Relaxed surfaces of WO5Li3Na (P-1)

Miller indices refer to the conventional cell with roughly a = 5.2 Å, b = 8.1 Å, c = 5.2 Å, alpha = 101.8°, beta = 101.3°, gamma = 108.5°. A slab's termination, or an adsorbate's site, needn't be the most stable one. Unless it was free, the lattice is the bulk crystal's, which may come from another functional.

A (010) slab (24 Li, 8 Na, 40 O and 8 W atoms), relaxed in r2SCAN:
80
Lattice="6.4919 0 0 0.0585 8.2128 0 0 0 29.7383" pbc="T T F"
Na 0.858 2.7 8.042
Na 4.346 6.529 8.006
O 2.97 3.263 8.112
Li 1.584 7.492 8.11
O 6.299 7.325 8.174
O 5.484 1.842 8.745
O 2.354 5.974 8.774
Li 3.496 1.572 9.217
O 1.479 0.735 9.286
Li 0.272 5.609 9.384
W 2.948 4.36 9.519
O 4.756 4.895 9.459
W 6.06 0.35 9.555
O 1.126 3.944 10.012
O 4.367 8.011 9.977
Li 5.586 3.339 10.356
Li 2.448 7.396 10.41
O 3.518 2.819 10.739
O 0.295 6.912 10.816
Li 1.648 1.991 11.067
Li 4.912 6.028 11.173
O 6.25 1.181 11.345
O 3.03 5.265 11.489
Li 4.144 0.69 11.846
Li 0.988 4.735 11.869
O 2.157 0.105 12.159
O 5.419 4.182 12.199
W 3.606 3.706 12.64
W 0.454 7.753 12.596
O 1.8 3.173 12.765
O 5.069 7.328 12.831
Li 6.262 2.465 12.913
Li 3.078 6.581 13.005
O 4.252 2.12 13.39
O 1.087 6.288 13.458
O 0.228 0.717 14.02
Na 2.266 1.468 14.169
O 3.539 4.73 14.166
Na 5.657 5.454 14.157
Li 4.872 0.328 14.427
Li 1.971 4.27 15.312
Na 4.577 3.131 15.569
Na 1.244 7.357 15.582
O 3.362 8.081 15.572
O 0.123 3.881 15.718
O 2.591 2.478 16.349
O 5.814 6.523 16.281
Li 3.823 6.23 16.734
Li 0.581 2.133 16.825
O 1.833 5.483 16.908
O 5.042 1.425 16.973
W 3.237 0.893 17.099
W 6.448 5.058 17.143
O 1.424 0.416 17.539
O 4.685 4.493 17.579
Li 2.699 3.908 17.893
Li 5.913 8.076 17.869
O 3.871 7.546 18.249
O 0.593 3.418 18.393
Li 1.989 6.783 18.566
Li 5.195 2.607 18.671
O 0.114 5.899 18.922
O 3.325 1.779 18.999
Li 4.453 5.414 19.328
Li 1.256 1.259 19.382
O 5.717 0.654 19.727
O 2.534 4.8 19.761
W 3.895 0.238 20.219
W 0.783 4.248 20.183
O 2.145 7.915 20.279
Li 0.138 7.202 20.355
Li 3.347 3.027 20.521
O 5.364 3.863 20.452
O 1.359 2.756 20.993
O 4.547 6.837 20.964
O 3.873 1.335 21.627
Li 5.317 5.319 21.629
O 0.602 5.486 21.565
Na 5.984 1.898 21.697
Na 2.555 6.281 21.732
